Relaxed crystal structures

Y3Co2Se2 (R-3m), relaxed in LDA:
{"group": "R-3m", "cell": {"a": 3.843, "c": 32.488}, "sites": [["Y", "3a", 0, 0, 0], ["Y", "6c", 0, 0, 0.4447], ["Co", "6c", 0, 0, 0.1657], ["Se", "6c", 0, 0, 0.2805]]}

Y3Mn2Se2 (R-3m), relaxed in LDA:
{"group": "R-3m", "cell": {"a": 3.772, "c": 33.999}, "sites": [["Y", "3a", 0, 0, 0], ["Y", "6c", 0, 0, 0.4409], ["Mn", "6c", 0, 0, 0.1639], ["Se", "6c", 0, 0, 0.2819]]}

Fe2Hg3Se2 (I4/mmm), relaxed in r2SCAN:
{"group": "I4/mmm", "cell": {"a": 3.906, "c": 23.872}, "sites": [["Hg", "2b", 0, 0, 0.5], ["Hg", "4e", 0, 0, 0.0786], ["Fe", "4d", 0, 0.5, 0.25], ["Se", "4e", 0, 0, 0.3106]]}
